Relaxed structures from a DFT study of Ga on W's site at the 1/2⟨111⟩ screw dislocation in W (Im-3m)

They can include metastable forms and reference structures, such as a clean host or a free molecule. Learned potentials proposed many of the starting structures, and made any amorphous part.

The defect in the dipole's cell (GaW692), relaxed in PBEsol with the first 510 atoms held:
693
Lattice="27.0911 -24.573 1.3645 27.0911 24.573 -1.3645 0 0 8.1959" pbc="T T T"
W 27.739 21.22 -1.048
W 14.846 12.286 -0.56
W 38.057 12.286 -0.622
W 18.725 10.058 -0.394
W 34.188 10.056 -0.444
W 18.725 14.513 -0.394
W 34.188 14.516 -0.444
W 18.73 5.598 -0.292
W 22.596 7.825 -0.271
W 30.321 7.82 -0.297
W 26.46 10.053 -0.285
W 22.595 12.285 -0.315
W 30.324 12.285 -0.341
W 26.46 14.517 -0.285
W 22.596 16.746 -0.27
W 30.321 16.75 -0.297
W 30.312 3.35 -0.165
W 26.457 5.587 -0.202
W 26.457 18.983 -0.201
W 30.312 21.222 -0.164
W 18.73 1.13 -0.056
W 9.648 3.382 -0.082
W 22.593 3.359 -0.137
W 44.512 5.593 -0.102
W 26.447 1.117 -0.048
W 26.448 23.455 -0.047
W 40.648 3.377 0.072
W 9.663 7.834 0.073
W 18.719 -3.354 0.215
W 34.16 -3.37 0.227
W 14.889 -1.138 0.218
W 38.027 -1.144 0.23
W 40.638 7.83 0.151
W 47.11 -3.366 0.29
W 13.558 5.616 0.33
W 13.552 10.061 0.293
W 4.501 -1.111 0.377
W 43.255 -1.134 0.372
W 50.966 -1.122 0.412
W 36.764 5.599 0.416
W 36.767 10.057 0.356
W 36.767 14.515 0.355
W 14.84 -5.6 0.491
W 8.349 1.134 0.536
W 47.103 1.11 0.531
W 17.436 7.83 0.506
W 32.897 7.823 0.546
W 17.432 12.285 0.46
W 32.9 12.285 0.502
W 32.897 16.749 0.546
W 38.052 -10.062 0.614
W 38.046 -5.617 0.577
W 21.306 10.056 0.584
W 29.036 10.053 0.603
W 25.172 12.285 0.616
W 21.306 14.514 0.584
W 29.035 14.518 0.603
W 13.577 1.143 0.677
W 36.715 1.137 0.689
W 17.444 3.369 0.681
W 32.885 3.353 0.693
W 21.307 5.595 0.679
W 29.031 5.586 0.688
W 25.172 7.822 0.658
W 25.172 16.748 0.659
W 21.307 18.976 0.68
W 29.031 18.985 0.689
W 10.966 -7.831 0.756
W 41.941 -7.835 0.835
W 10.956 -3.378 0.835
W 25.167 3.355 0.781
W 43.236 3.365 0.773
W 25.166 21.217 0.783
W 21.302 1.125 0.865
W 29.02 1.113 0.852
W 8.365 5.604 0.854
W 43.219 7.826 0.924
W 7.092 -5.594 1.009
W 41.956 -3.383 0.989
W 17.446 -1.116 1.026
W 25.157 -1.118 0.955
W 32.874 -1.131 0.963
W 45.821 -5.601 1.074
W 39.346 1.143 1.141
W 12.257 3.415 1.137
W 39.347 5.603 1.138
W 12.257 7.837 1.137
W 39.348 10.059 1.138
W 49.684 -3.36 1.23
W 7.067 -1.116 1.246
W 17.422 -5.593 1.263
W 36.739 -3.383 1.285
W 45.821 -1.131 1.311
W 16.141 10.059 1.327
W 35.477 12.286 1.317
W 16.141 14.512 1.328
W 36.754 -7.834 1.438
W 13.556 -3.378 1.437
W 3.211 1.126 1.408
W 49.675 1.114 1.422
W 16.149 5.603 1.419
W 35.477 7.826 1.351
W 35.476 16.746 1.351
W 13.547 -12.287 1.528
W 13.547 -7.831 1.515
W 35.459 3.365 1.501
W 20.017 7.828 1.501
W 23.884 10.054 1.53
W 31.611 10.053 1.461
W 20.015 12.285 1.454
W 27.748 12.285 1.518
W 23.884 14.516 1.531
W 31.611 14.518 1.461
W 20.017 16.743 1.502
W 10.935 1.141 1.594
W 41.98 1.137 1.584
W 7.069 3.37 1.591
W 45.81 3.354 1.582
W 23.882 5.591 1.617
W 31.605 5.588 1.551
W 27.747 7.82 1.56
W 27.747 16.75 1.561
W 23.882 18.98 1.618
W 31.605 18.983 1.552
W 40.643 -10.062 1.658
W 40.648 -5.617 1.696
W 16.163 1.133 1.737
W 31.592 1.111 1.744
W 20.019 3.365 1.655
W 27.739 3.351 1.683
W 27.739 21.22 1.684
W 9.673 -5.6 1.781
W 23.876 1.121 1.778
W 27.728 -23.452 1.859
W 44.527 -7.831 1.871
W 20.012 -1.111 1.896
W 27.729 -1.121 1.861
W 35.441 -1.134 1.903
W 10.956 5.617 1.943
W 41.931 5.599 1.859
W 41.928 10.058 1.919
W 44.535 -3.37 2.048
W 40.669 -1.142 2.046
W 5.793 -3.355 2.058
W 16.145 -3.365 2.138
W 9.624 -1.138 2.056
W 38.057 7.83 2.124
W 38.057 12.286 2.11
W 35.455 -5.603 2.22
W 1.929 -1.114 2.218
W 48.393 -1.127 2.232
W 38.048 3.378 2.202
W 14.85 7.834 2.201
W 14.846 12.286 2.172
W 16.128 -7.826 2.288
W 5.783 1.13 2.329
W 52.247 1.117 2.321
W 18.725 10.058 2.338
W 34.188 10.056 2.288
W 18.725 14.513 2.338
W 34.188 14.516 2.288
W 44.537 1.116 2.394
W 14.865 3.382 2.354
W 18.73 5.598 2.44
W 34.182 5.592 2.377
W 30.321 7.82 2.435
W 26.46 10.053 2.447
W 22.595 12.285 2.417
W 30.324 12.285 2.391
W 26.46 14.517 2.447
W 30.321 16.75 2.435
W 39.348 -12.287 2.501
W 12.256 -10.059 2.502
W 39.347 -7.838 2.502
W 12.257 -5.603 2.502
W 39.347 -3.416 2.502
W 12.258 -1.144 2.499
W 26.457 5.587 2.53
W 22.596 7.825 2.461
W 22.596 16.746 2.462
W 26.457 18.983 2.531
W 34.158 1.115 2.613
W 9.648 3.382 2.65
W 22.593 3.359 2.595
W 30.312 3.35 2.567
W 44.512 5.593 2.63
W 30.312 21.222 2.568
W 18.73 1.13 2.676
W 26.447 1.117 2.684
W 26.448 23.455 2.685
W 43.239 -5.604 2.786
W 22.584 -1.114 2.787
W 30.302 -1.126 2.774
W 40.648 3.377 2.804
W 9.663 7.834 2.805
W 8.368 -3.366 2.867
W 18.719 -3.354 2.947
W 40.638 7.83 2.883
W 34.16 -3.37 2.959
W 47.11 -3.366 3.022
W 14.889 -1.138 2.95
W 38.027 -1.144 2.962
W 13.552 10.061 3.025
W 4.501 -1.111 3.109
W 43.255 -1.134 3.104
W 50.966 -1.122 3.144
W 13.558 5.616 3.062
W 36.764 5.599 3.148
W 36.767 10.057 3.088
W 36.767 14.515 3.087
W 14.84 -5.6 3.223
W 17.436 7.83 3.238
W 17.432 12.285 3.192
W 32.9 12.285 3.234
W 38.052 -14.512 3.345
W 14.837 -10.058 3.283
W 38.052 -10.062 3.346
W 38.046 -5.617 3.309
W 8.349 1.134 3.268
W 47.103 1.11 3.263
W 32.897 7.823 3.278
W 21.306 10.056 3.316
W 29.036 10.053 3.335
W 25.172 12.285 3.348
W 21.306 14.514 3.316
W 29.035 14.518 3.335
W 32.897 16.749 3.278
W 13.577 1.143 3.409
W 36.715 1.138 3.421
W 17.444 3.369 3.413
W 32.885 3.353 3.425
W 21.307 5.595 3.411
W 29.031 5.586 3.42
W 25.172 7.822 3.39
W 25.172 16.748 3.391
W 21.307 18.976 3.412
W 29.031 18.985 3.421
W 10.966 -7.831 3.488
W 25.167 3.355 3.513
W 43.236 3.365 3.505
W 25.166 21.217 3.515
W 41.941 -7.835 3.567
W 10.956 -3.378 3.567
W 21.302 1.125 3.597
W 29.02 1.113 3.584
W 8.365 5.604 3.586
W 7.092 -5.594 3.741
W 41.956 -3.383 3.721
W 25.157 -1.118 3.687
W 32.874 -1.131 3.695
W 43.219 7.826 3.656
W 45.821 -5.601 3.806
W 17.446 -1.116 3.758
W 39.346 1.143 3.873
W 12.257 3.415 3.869
W 39.347 5.603 3.87
W 12.257 7.837 3.869
W 39.348 10.059 3.87
W 17.422 -5.593 3.995
W 36.739 -3.383 4.017
W 49.684 -3.36 3.962
W 7.067 -1.116 3.978
W 45.821 -1.131 4.042
W 35.477 12.286 4.049
W 3.211 1.126 4.14
W 35.477 7.826 4.083
W 16.141 10.059 4.059
W 16.141 14.512 4.06
W 35.476 16.746 4.083
W 13.547 -7.831 4.247
W 36.754 -7.834 4.17
W 13.556 -3.378 4.169
W 49.675 1.114 4.154
W 35.459 3.365 4.233
W 16.149 5.603 4.151
W 20.017 7.828 4.233
W 31.611 10.053 4.193
W 20.015 12.285 4.186
W 31.611 14.518 4.193
W 20.017 16.743 4.234
W 13.547 -12.287 4.26
W 10.935 1.141 4.326
W 41.98 1.137 4.316
W 7.069 3.37 4.323
W 45.811 3.354 4.314
W 23.882 5.591 4.349
W 31.605 5.588 4.283
W 27.747 7.82 4.292
W 23.884 10.054 4.262
W 27.748 12.285 4.25
W 23.884 14.516 4.263
W 27.747 16.75 4.293
W 31.605 18.983 4.283
W 40.643 -10.062 4.39
W 40.648 -5.617 4.428
W 20.019 3.365 4.387
W 27.739 3.351 4.415
W 23.882 18.98 4.35
W 27.739 21.22 4.416
W 9.673 -5.6 4.513
W 16.163 1.133 4.469
W 23.876 1.121 4.51
W 31.592 1.111 4.475
W 27.728 -23.452 4.591
W 44.527 -7.831 4.603
W 20.012 -1.111 4.628
W 27.729 -1.121 4.593
W 35.441 -1.134 4.635
W 41.931 5.599 4.591
W 10.956 5.617 4.675
W 41.928 10.058 4.651
W 5.793 -3.355 4.79
W 44.535 -3.37 4.78
W 9.624 -1.138 4.788
W 40.669 -1.142 4.778
W 38.057 12.286 4.842
W 16.145 -3.365 4.87
W 38.048 3.378 4.934
W 14.85 7.834 4.933
W 38.057 7.83 4.856
W 14.846 12.286 4.904
W 16.128 -7.827 5.02
W 35.455 -5.603 4.952
W 1.929 -1.114 4.95
W 48.393 -1.127 4.964
W 34.188 10.056 5.02
W 34.188 14.516 5.02
W 5.783 1.13 5.061
W 44.537 1.116 5.126
W 52.247 1.117 5.053
W 14.865 3.382 5.086
W 34.182 5.592 5.109
W 18.725 10.058 5.07
W 22.595 12.285 5.149
W 30.324 12.285 5.123
W 18.725 14.513 5.07
W 39.348 -12.287 5.233
W 12.256 -10.059 5.234
W 39.347 -7.838 5.234
W 12.257 -5.603 5.234
W 39.347 -3.416 5.234
W 12.258 -1.144 5.231
W 18.73 5.598 5.172
W 22.596 7.825 5.193
W 30.321 7.82 5.167
W 26.46 10.053 5.179
W 26.46 14.517 5.179
W 22.596 16.746 5.194
W 30.321 16.75 5.167
W 34.158 1.115 5.345
W 22.593 3.359 5.327
W 30.312 3.35 5.299
W 26.457 5.587 5.262
W 26.457 18.983 5.263
W 30.312 21.222 5.3
W 18.73 1.13 5.408
W 26.447 1.117 5.416
W 9.648 3.382 5.382
W 44.512 5.593 5.362
W 26.448 23.455 5.417
W 43.239 -5.604 5.518
W 22.584 -1.114 5.519
W 30.302 -1.126 5.506
W 40.648 3.377 5.536
W 9.663 7.834 5.537
W 8.368 -3.366 5.599
W 40.638 7.83 5.615
W 18.719 -3.354 5.679
W 34.16 -3.37 5.691
W 14.889 -1.138 5.682
W 38.027 -1.144 5.694
W 47.11 -3.366 5.754
W 4.501 -1.111 5.841
W 43.255 -1.134 5.836
W 13.558 5.616 5.794
W 13.552 10.061 5.757
W 36.767 10.057 5.819
W 36.767 14.515 5.819
W 50.966 -1.122 5.876
W 36.764 5.599 5.88
W 17.432 12.285 5.924
W 14.837 -10.058 6.015
W 14.84 -5.6 5.955
W 38.046 -5.617 6.041
W 8.349 1.134 6
W 47.103 1.11 5.995
W 17.436 7.83 5.97
W 32.897 7.823 6.01
W 21.306 10.056 6.048
W 32.9 12.285 5.966
W 21.306 14.514 6.048
W 32.897 16.749 6.01
W 38.052 -14.512 6.077
W 38.052 -10.062 6.078
W 13.577 1.143 6.141
W 17.444 3.369 6.145
W 21.307 5.595 6.143
W 25.172 7.822 6.122
W 29.036 10.053 6.067
W 25.172 12.285 6.08
W 29.035 14.518 6.067
W 25.172 16.748 6.123
W 21.307 18.976 6.144
W 10.966 -7.831 6.22
W 36.715 1.138 6.153
W 25.167 3.355 6.245
W 32.885 3.353 6.157
W 43.236 3.365 6.237
W 29.031 5.586 6.152
W 29.031 18.985 6.153
W 25.166 21.217 6.247
W 41.941 -7.835 6.299
W 10.956 -3.378 6.299
W 21.302 1.125 6.329
W 29.02 1.113 6.316
W 8.365 5.604 6.318
W 25.157 -1.118 6.419
W 32.874 -1.131 6.427
W 43.219 7.826 6.388
W 7.092 -5.594 6.473
W 45.821 -5.601 6.538
W 41.956 -3.383 6.453
W 17.446 -1.116 6.49
W 39.346 1.143 6.604
W 12.257 3.415 6.601
W 39.347 5.603 6.602
W 12.257 7.837 6.601
W 39.348 10.059 6.602
W 17.422 -5.593 6.727
W 36.739 -3.383 6.749
W 49.684 -3.36 6.693
W 7.067 -1.116 6.71
W 45.821 -1.131 6.774
W 35.477 7.826 6.815
W 16.141 10.059 6.791
W 35.477 12.286 6.781
W 16.141 14.512 6.792
W 35.476 16.746 6.815
W 36.754 -7.834 6.902
W 13.556 -3.378 6.901
W 3.211 1.126 6.872
W 49.675 1.114 6.886
W 16.149 5.603 6.883
W 31.611 10.053 6.925
W 20.015 12.285 6.918
W 31.611 14.518 6.926
W 13.547 -12.287 6.992
W 13.547 -7.831 6.979
W 41.98 1.137 7.048
W 35.459 3.365 6.965
W 45.81 3.354 7.046
W 31.605 5.588 7.015
W 20.017 7.828 6.965
W 27.747 7.82 7.024
W 23.884 10.054 6.994
W 27.748 12.285 6.982
W 23.884 14.516 6.995
W 20.017 16.743 6.966
W 27.747 16.75 7.025
W 31.605 18.983 7.016
W 40.643 -10.062 7.122
W 10.935 1.141 7.058
W 7.069 3.37 7.055
W 20.019 3.365 7.119
W 27.739 3.351 7.147
W 23.882 5.591 7.081
W 23.882 18.98 7.082
W 9.673 -5.6 7.245
W 40.648 -5.617 7.16
W 16.163 1.133 7.201
W 23.876 1.121 7.242
W 31.592 1.111 7.208
W 27.728 -23.452 7.323
W 44.527 -7.831 7.335
W 27.729 -1.121 7.325
W 41.931 5.599 7.323
W 20.012 -1.111 7.36
W 35.441 -1.134 7.367
W 10.956 5.617 7.407
W 41.928 10.058 7.383
W 5.793 -3.355 7.522
W 44.535 -3.37 7.512
W 9.624 -1.138 7.52
W 40.669 -1.142 7.51
W 16.145 -3.365 7.602
W 38.057 7.83 7.588
W 35.455 -5.603 7.684
W 1.929 -1.114 7.682
W 48.393 -1.127 7.696
W 38.048 3.378 7.666
W 14.85 7.834 7.665
W 16.128 -7.827 7.752
W 5.783 1.13 7.793
W 52.247 1.117 7.785
W 14.865 3.382 7.819
W 34.182 5.592 7.841
W 44.537 1.116 7.858
W 39.348 -12.287 7.966
W 12.256 -10.059 7.966
W 39.347 -7.838 7.966
W 12.257 -5.603 7.966
W 39.347 -3.416 7.966
W 12.258 -1.144 7.963
W 34.158 1.115 8.077
W 43.239 -5.604 8.25
W 30.302 -1.126 8.238
W 8.368 -3.366 8.331
W 22.584 -1.114 8.251
W 14.837 -10.058 8.748
W 38.052 -14.512 8.809
W 4.494 3.365 0.618
W 47.091 5.59 0.723
W 29.011 -3.359 1.044
W 25.147 -18.982 1.107
W 25.147 -5.59 1.108
W 21.293 -3.352 1.072
W 32.874 -18.973 1.198
W 21.285 -16.75 1.203
W 29.007 -16.745 1.178
W 25.155 -14.497 1.205
W 21.283 -12.286 1.248
W 28.982 -12.286 1.238
W 25.155 -10.075 1.205
W 21.284 -7.822 1.204
W 29.007 -7.827 1.178
W 32.874 -5.599 1.199
W 32.877 -14.513 1.3
W 32.877 -10.06 1.301
W 17.416 -14.517 1.35
W 17.416 -10.056 1.35
W 36.757 -12.287 1.468
W 23.865 -21.22 1.955
W 27.721 -18.978 2.021
W 27.722 -5.594 2.022
W 23.865 -3.353 1.956
W 31.585 -3.365 1.984
W 23.857 -16.752 2.074
W 31.584 -16.742 2.137
W 27.73 -14.537 2.098
W 23.836 -12.286 2.113
W 27.73 -10.035 2.098
W 23.858 -7.82 2.075
W 31.584 -7.83 2.138
W 20 -5.589 2.088
W 19.996 -14.517 2.177
W 31.591 -12.286 2.182
W 19.996 -10.055 2.178
W 35.463 -14.513 2.311
W 16.127 -12.286 2.322
W 35.463 -10.06 2.312
W 48.383 3.35 2.438
W 26.437 -21.217 2.856
W 26.438 -3.356 2.858
W 22.574 -18.983 2.952
W 30.295 -18.974 2.958
W 26.432 -16.749 2.979
W 22.569 -14.518 3.035
Ga 26.44 -12.286 3.023
W 22.569 -10.054 3.035
W 26.433 -7.822 2.98
W 22.574 -5.589 2.953
W 30.295 -5.598 2.958
W 18.708 -16.749 3.093
W 34.167 -16.742 3.133
W 30.298 -14.515 3.055
W 18.707 -12.286 3.134
W 30.298 -10.057 3.055
W 18.708 -7.824 3.093
W 34.167 -7.831 3.133
W 34.169 -12.286 3.18
W 4.493 3.366 3.349
W 47.09 5.589 3.455
W 29.011 -21.213 3.774
W 25.147 -18.981 3.84
W 25.147 -5.591 3.841
W 21.292 -3.351 3.803
W 29.011 -3.36 3.776
W 32.873 -18.972 3.93
W 21.285 -16.749 3.935
W 29.009 -16.747 3.912
W 25.133 -14.536 3.931
W 25.133 -10.036 3.932
W 21.285 -7.823 3.936
W 29.009 -7.825 3.913
W 32.873 -5.6 3.931
W 32.877 -14.513 4.033
W 21.28 -12.286 3.983
W 29.032 -12.286 3.966
W 32.877 -10.06 4.033
W 17.417 -14.516 4.082
W 17.417 -10.057 4.082
W 36.76 -12.287 4.199
W 23.865 -21.221 4.687
W 23.865 -3.352 4.688
W 31.584 -3.366 4.716
W 27.722 -18.979 4.753
W 23.859 -16.749 4.81
W 27.707 -14.495 4.826
W 23.88 -12.286 4.838
W 27.707 -10.077 4.826
W 23.858 -7.823 4.81
W 19.999 -5.588 4.82
W 27.722 -5.593 4.754
W 31.585 -16.743 4.869
W 19.994 -14.518 4.909
W 31.587 -12.286 4.917
W 19.995 -10.055 4.91
W 31.585 -7.829 4.87
W 35.464 -14.513 5.043
W 35.464 -10.06 5.044
W 16.128 -12.286 5.053
W 48.384 3.352 5.17
W 26.437 -21.216 5.588
W 26.437 -3.357 5.59
W 22.573 -18.986 5.683
W 30.296 -18.976 5.691
W 26.435 -16.75 5.713
W 26.435 -7.821 5.714
W 22.573 -5.586 5.685
W 30.296 -5.596 5.692
W 18.709 -16.749 5.825
W 22.567 -14.517 5.77
W 30.298 -14.518 5.789
W 26.432 -12.286 5.783
W 22.567 -10.054 5.77
W 30.298 -10.054 5.79
W 18.709 -7.824 5.825
W 34.167 -16.741 5.865
W 18.705 -12.286 5.868
W 34.172 -12.286 5.912
W 34.167 -7.832 5.866
W 4.494 3.366 6.082
W 47.09 5.589 6.188
W 29.01 -21.214 6.506
W 21.293 -3.352 6.536
W 29.011 -3.359 6.507
W 25.146 -18.981 6.57
W 29.003 -16.738 6.638
W 29.004 -7.834 6.639
W 25.146 -5.591 6.571
W 32.875 -18.973 6.661
W 21.286 -16.751 6.666
W 25.142 -14.52 6.654
W 21.29 -12.286 6.708
W 29.013 -12.286 6.687
W 25.141 -10.051 6.654
W 21.286 -7.821 6.667
W 32.874 -5.599 6.663
W 17.416 -14.517 6.814
W 32.877 -14.511 6.763
W 17.416 -10.056 6.814
W 32.877 -10.062 6.763
W 36.758 -12.287 6.931
W 23.866 -21.221 7.419
W 23.866 -3.351 7.42
W 31.585 -3.366 7.448
W 27.723 -18.978 7.487
W 23.862 -16.742 7.545
W 23.862 -7.83 7.546
W 27.723 -5.594 7.488
W 31.584 -16.744 7.603
W 19.995 -14.516 7.643
W 27.721 -14.52 7.573
W 23.852 -12.286 7.585
W 19.995 -10.056 7.643
W 27.721 -10.051 7.573
W 31.584 -7.829 7.604
W 19.998 -5.589 7.553
W 31.579 -12.286 7.653
W 35.464 -14.513 7.776
W 16.128 -12.286 7.786
W 35.464 -10.06 7.776
W 48.383 3.352 7.903
W 26.438 -21.216 8.32
W 26.438 -3.357 8.321
W 22.573 -18.985 8.414
W 30.297 -18.977 8.421
W 26.43 -16.75 8.441
W 26.43 -7.821 8.441
W 22.574 -5.587 8.415
W 30.297 -5.595 8.422
W 22.569 -14.521 8.497
W 30.3 -14.514 8.517
W 26.431 -12.286 8.459
W 22.568 -10.051 8.497
W 30.3 -10.058 8.517
W 18.709 -16.749 8.557
W 34.167 -16.742 8.596
W 18.704 -12.286 8.599
W 34.171 -12.286 8.643
W 18.709 -7.824 8.557
W 34.167 -7.831 8.597
W 29.011 -21.214 9.238

The defect in the perfect supercell (GaW215), relaxed in PBEsol with the first 36 atoms held:
216
Lattice="20.6059 0 -0.9107 11.5908 20.0759 0 0 0 8.1959" pbc="T T T"
W 7.727 8.923 0
W 11.591 11.153 0
W 23.182 13.384 0
W 19.318 15.615 0
W 10.303 8.923 0.911
W 6.439 11.153 0.911
W 18.03 13.384 0.911
W 21.894 15.615 0.911
W 9.015 6.692 1.821
W 9.015 11.153 1.821
W 20.606 13.384 1.821
W 20.606 17.845 1.821
W 7.727 8.923 2.732
W 11.591 11.153 2.732
W 23.182 13.384 2.732
W 19.318 15.615 2.732
W 10.303 8.923 3.643
W 6.439 11.153 3.643
W 18.03 13.384 3.643
W 21.894 15.615 3.643
W 9.015 6.692 4.553
W 9.015 11.153 4.553
W 20.606 13.384 4.553
W 20.606 17.845 4.553
W 7.727 8.923 5.464
W 11.591 11.153 5.464
W 23.182 13.384 5.464
W 19.318 15.615 5.464
W 10.303 8.923 6.375
W 6.439 11.153 6.375
W 18.03 13.384 6.375
W 21.894 15.615 6.375
W 9.015 6.692 7.285
W 9.015 11.153 7.285
W 20.606 13.384 7.285
W 20.606 17.845 7.285
W 7.726 0 0
W 15.453 0.001 0
W 3.865 2.231 -0.005
W 11.595 2.231 -0.002
Ga 19.318 2.23 -0.001
W 7.727 4.461 0
W 15.455 4.462 0
W 3.861 6.691 -0.001
W 11.591 6.692 0
W 19.318 6.69 -0.001
W 15.456 8.92 0.001
W 23.181 8.921 -0.002
W 19.318 11.152 0
W 7.727 13.384 0
W 15.454 13.383 0
W 11.59 15.617 0.001
W 27.047 15.617 0.002
W 15.452 17.847 0
W 23.182 17.847 0
W 2.576 0 0.91
W 10.304 0.001 0.91
W 6.435 2.23 0.912
W 14.165 2.231 0.915
W 2.577 4.461 0.909
W 10.304 4.461 0.91
W 18.02 4.482 0.919
W 6.439 6.691 0.911
W 14.169 6.691 0.91
W 21.894 6.693 0.912
W 18.031 8.921 0.91
W 14.166 11.155 0.911
W 21.894 11.153 0.91
W 10.303 13.385 0.91
W 25.758 13.384 0.91
W 14.165 15.617 0.909
W 29.62 15.618 0.911
W 10.303 17.847 0.911
W 18.029 17.846 0.91
W 25.76 17.847 0.911
W 29.609 20.059 0.921
W 5.149 0.001 1.821
W 12.88 0.002 1.821
W 20.593 0.022 1.806
W 1.309 2.231 1.83
W 9.018 2.231 1.82
W 16.766 2.232 1.807
W 20.595 4.441 1.806
W 5.149 4.46 1.821
W 12.88 4.46 1.822
W 16.744 6.689 1.821
W 5.151 8.922 1.821
W 12.879 8.924 1.821
W 20.606 8.92 1.82
W 16.742 11.152 1.822
W 24.47 11.154 1.821
W 12.879 13.384 1.822
W 16.741 15.615 1.821
W 24.469 15.615 1.822
W 12.879 17.844 1.824
W 28.333 17.848 1.822
W 7.728 0 2.732
W 15.452 0.002 2.735
W 3.86 2.231 2.731
W 11.591 2.231 2.732
W 7.728 4.46 2.732
W 15.453 4.46 2.734
W 3.863 6.69 2.731
W 11.592 6.691 2.732
W 19.32 6.693 2.733
W 15.454 8.923 2.733
W 23.181 8.922 2.731
W 19.318 11.152 2.732
W 7.727 13.384 2.732
W 15.454 13.385 2.732
W 11.59 15.618 2.732
W 27.045 15.614 2.735
W 15.453 17.846 2.732
W 23.183 17.846 2.732
W 19.316 2.231 2.758
W 10.303 0 3.642
W 18.028 -0.002 3.643
W 6.441 2.23 3.643
W 14.176 2.231 3.64
W 2.576 4.464 3.643
W 10.303 4.462 3.642
W 18.029 4.464 3.641
W 6.439 6.69 3.643
W 14.17 6.692 3.641
W 21.89 6.684 3.637
W 18.03 8.919 3.641
W 14.167 11.153 3.643
W 21.894 11.154 3.642
W 10.302 13.386 3.643
W 25.758 13.385 3.642
W 14.165 15.615 3.641
W 29.619 15.617 3.641
W 10.304 17.845 3.646
W 18.029 17.847 3.642
W 25.76 17.846 3.641
W 14.166 20.074 3.644
W 12.873 17.855 4.549
W 5.149 0.003 4.552
W 12.881 0.003 4.555
W 1.291 2.231 4.552
W 9.015 2.231 4.553
W 16.739 2.232 4.554
W 5.15 4.458 4.551
W 12.881 4.458 4.554
W 20.609 4.464 4.552
W 16.748 6.683 4.557
W 24.467 6.692 4.554
W 5.152 8.922 4.552
W 12.878 8.922 4.554
W 20.608 8.92 4.554
W 16.743 11.154 4.554
W 24.469 11.152 4.554
W 12.878 13.383 4.553
W 16.743 15.615 4.552
W 24.469 15.615 4.554
W 28.337 17.854 4.558
W 19.32 2.232 5.437
W 0.001 -0.002 5.465
W 7.727 -0.001 5.465
W 3.855 2.231 5.466
W 11.589 2.231 5.463
W 7.727 4.462 5.464
W 15.455 4.464 5.462
W 11.592 6.691 5.464
W 19.317 6.693 5.46
W 15.456 8.922 5.465
W 23.182 8.923 5.461
W 19.319 11.151 5.463
W 7.727 13.383 5.465
W 15.454 13.384 5.463
W 11.591 15.618 5.465
W 27.046 15.615 5.465
W 15.451 17.845 5.465
W 23.183 17.847 5.464
W 27.045 20.074 5.462
W 2.577 0.002 6.372
W 10.302 0.001 6.374
W 18.041 0.022 6.389
W 6.439 2.23 6.374
W 14.17 2.231 6.375
W 21.87 2.23 6.388
W 18.043 4.44 6.389
W 2.579 4.46 6.371
W 10.302 4.461 6.374
W 6.438 6.691 6.374
W 14.168 6.691 6.374
W 21.894 6.69 6.374
W 18.031 8.92 6.374
W 14.167 11.152 6.375
W 21.894 11.153 6.374
W 10.303 13.385 6.375
W 25.757 13.384 6.375
W 14.167 15.614 6.373
W 10.301 17.845 6.373
W 18.029 17.846 6.374
W 25.759 17.847 6.375
W 5.15 0.001 7.284
W 12.881 0.001 7.285
W 9.013 2.231 7.286
W 16.722 2.231 7.276
W 5.15 4.46 7.285
W 12.881 4.46 7.285
W 20.618 4.479 7.274
W 16.742 6.694 7.282
W 5.152 8.922 7.285
W 12.88 8.922 7.286
W 20.607 8.92 7.285
W 16.742 11.153 7.285
W 24.469 11.153 7.286
W 12.879 13.385 7.285
W 9.015 15.617 7.286
W 16.742 15.614 7.285
W 24.47 15.616 7.286
W 12.877 17.848 7.285
W 28.333 17.845 7.284
W 11.601 20.056 8.187
